Relaxed structures: amorphous Si61Al39 oxynitride with 60% N

A learned potential made each cell by melting and quenching, and DFT then relaxed it at 0 K.

A cell of the glass, with its volume free (Al16N34O23Si25), relaxed in r2SCAN+rVV10:
98
Lattice="10.3231 0 0 0 10.3231 0 0 0 10.3231" pbc="T T T"
Si 3.084 7.874 0.025
O 1.555 7.205 0.25
Al 8.509 6.519 0.426
O 6.673 6.411 0.483
N 5.673 3.75 0.644
Si 5.695 7.755 0.696
Al 9.531 1.162 0.921
N 0.554 10.184 0.89
Al 2.085 5.45 1.03
N 4.184 7.201 1.005
Si 9.54 3.804 1.066
N 8.302 4.892 1.177
Si 6.627 4.968 1.418
O 9.243 7.859 1.394
Si 6.592 0.006 1.544
N 0.613 4.591 1.729
N 6.565 8.663 1.881
N 8.148 0.548 2.018
Si 5.477 2.643 2.027
N 5.446 0.949 2.391
N 9.606 2.613 2.378
Al 1.351 9.74 2.525
O 1.791 8.111 2.551
O 4.164 3.213 2.704
O 2.819 5.67 2.713
N 2.874 0.321 2.775
O 6.952 2.947 2.771
Al 8.152 8.254 2.757
N 5.948 5.415 2.937
Si 8.184 1.919 3.073
Si 0.444 3.653 3.185
Al 4.235 4.799 3.391
Si 4.325 0.455 3.609
O 1.747 2.85 3.647
O 8.349 6.559 3.63
Si 2.368 7.038 3.559
Si 2.073 1.292 3.927
N 0.622 0.363 4.002
Si 6.898 5.851 4.262
O 3.765 7.387 4.329
O 8.632 9.111 4.366
Al 9.751 5.987 4.575
N 1.072 6.688 4.552
N 10.156 4.191 4.749
N 8.486 1.71 4.762
O 6.35 7.296 4.837
Si 9.537 0.373 4.886
N 3.512 1.477 4.873
N 5.011 9.774 4.925
O 3.941 4.421 5.079
Si 4.955 8.073 5.2
N 7.28 4.726 5.482
Al 8.616 3.447 5.587
Si 3.779 2.962 5.741
Si 8.807 8.544 5.951
Si 1.146 6.948 6.214
Si 4.781 0.522 6.318
N 9.534 6.992 6.297
N 5.224 2.269 6.369
O 1.869 8.344 6.418
N 9.65 9.906 6.396
Al 0.977 4.052 6.542
O 4.816 7.813 6.775
N 2.458 2.931 6.914
O 9.6 3.851 7.242
Al 6.516 4.599 7.202
N 1.593 5.647 7.15
O 7.76 8.388 7.243
N 3.502 0.254 7.552
N 6.047 0.331 7.701
O 9.881 1.576 7.837
Si 8.567 6.932 7.811
Al 2.55 8.979 7.844
Si 5.95 2.041 7.912
O 7.179 6.1 7.904
N 7.328 3.036 8.007
Si 9.917 10.306 8.025
Si 3.016 1.871 8.156
N 4.895 5.085 8.224
Al 5.381 6.965 8.206
Al 2.957 5.565 8.338
Si 8.994 2.816 8.446
O 3.235 7.398 8.688
N 0.923 9.492 8.736
Al 7.115 9.536 8.693
N 4.524 2.361 8.958
O 8.746 10.005 9.152
Al 4.785 10.186 9.238
N 9.326 7.102 9.251
O 1.974 1.62 9.407
N 5.82 8.37 9.364
Si 4.511 3.995 9.664
Si 1.723 0.12 9.985
N 2.971 4.668 9.964
N 9.415 2.7 10.095
N 3.183 9.58 10.084
O 6.274 0.334 10.279
Al 0.058 8.322 10.26

A cell of the glass, with its volume free (Al16N34O23Si25), relaxed in r2SCAN+rVV10:
98
Lattice="10.3193 0 0 0 10.3193 0 0 0 10.3193" pbc="T T T"
O 1.238 6.26 0.109
O 10.238 8.865 0.193
Si 4.408 8.642 0.329
Si 9.621 3.247 0.476
N 4.08 6.984 0.63
Al 7.029 7.349 0.586
Al 1.507 4.542 0.7
O 8.684 6.601 0.883
O 5.935 3.018 1.031
O 2.021 0.647 1.075
N 3.278 4.491 1.161
O 7.639 10.157 1.233
O 9.005 1.987 1.313
Si 4.286 3.066 1.33
N 10.132 4.432 1.661
Si 3.93 5.882 1.896
N 4.45 9.571 1.85
Al 0.042 8.955 2.146
N 6.357 7.593 2.247
Si 2.814 10.041 2.152
Si 8.291 0.917 2.272
Si 9.381 5.982 2.506
N 1.813 8.767 2.578
O 5.26 5.308 2.676
O 9.564 7.604 2.855
O 9.628 0.154 2.991
N 4.137 2.621 2.953
N 7.928 5.216 3.085
Si 5.502 8.824 3.065
Si 6.555 6.173 3.153
O 3.052 6.451 3.163
N 1.18 2.456 3.304
Si 0.202 3.831 3.302
N 7.334 1.668 3.459
O 2.877 0.452 3.682
Si 2.729 2.135 3.703
N 0.416 5.466 3.653
Si 2.532 7.834 3.823
Al 7.65 3.53 3.917
N 6.847 9.382 4.133
Al 10.301 1.374 4.331
N 4.185 8.534 4.423
N 9.393 3.116 4.461
Al 4.914 2.745 4.643
Si 6.886 0.65 4.761
N 6.474 6.811 4.793
O 5.317 1.005 5.14
N 6.213 3.902 5.058
Si 1.04 5.918 5.128
N 1.466 7.583 5.154
Al 3.692 0.189 5.373
N 3.19 2.217 5.374
Si 7.331 8.288 5.389
N 2.279 4.927 5.701
Si 5.034 7.607 5.69
N 0.486 0.352 5.795
Si 6.242 5.355 5.908
O 8.908 8.062 5.954
O 7.729 0.659 6.134
Al 0.431 8.85 6.057
O 10.114 5.466 6.177
Al 9.624 3.681 6.255
Si 2.345 3.33 6.378
N 4.699 6.095 6.361
N 6.166 8.48 6.671
O 3.194 9.612 6.797
N 0.81 2.838 6.854
Si 3.286 5.452 7.012
N 7.445 5.636 7.006
Al 8.984 6.512 6.96
Si 0.691 1.225 7.298
O 8.39 3.074 7.268
N 3.454 3.845 7.569
Al 8.011 1.459 7.684
N 0.731 8.801 7.93
O 2.678 6.437 8.098
Si 2.366 9.555 8.228
O 9.658 0.777 8.311
Al 6.649 8.017 8.386
N 1.898 0.872 8.53
O 9.315 6.318 8.641
Al 7.619 5.068 8.742
Al 4.363 3.233 8.897
O 6.001 3.807 8.904
N 8.171 9.076 8.933
Si 9.819 9.466 8.922
N 7.001 1.316 9.276
O 6.715 6.501 9.392
N 3.103 8.849 9.557
Al 2.711 7.026 9.709
Si 6.87 2.879 10.006
N 8.279 3.814 9.952
N 5.953 8.864 9.956
Si 7.153 10.091 9.96
Si 2.081 1.696 10.065
Al 9.982 6.991 10.078
N 3.717 2.214 10.228
N 0.911 2.952 10.219
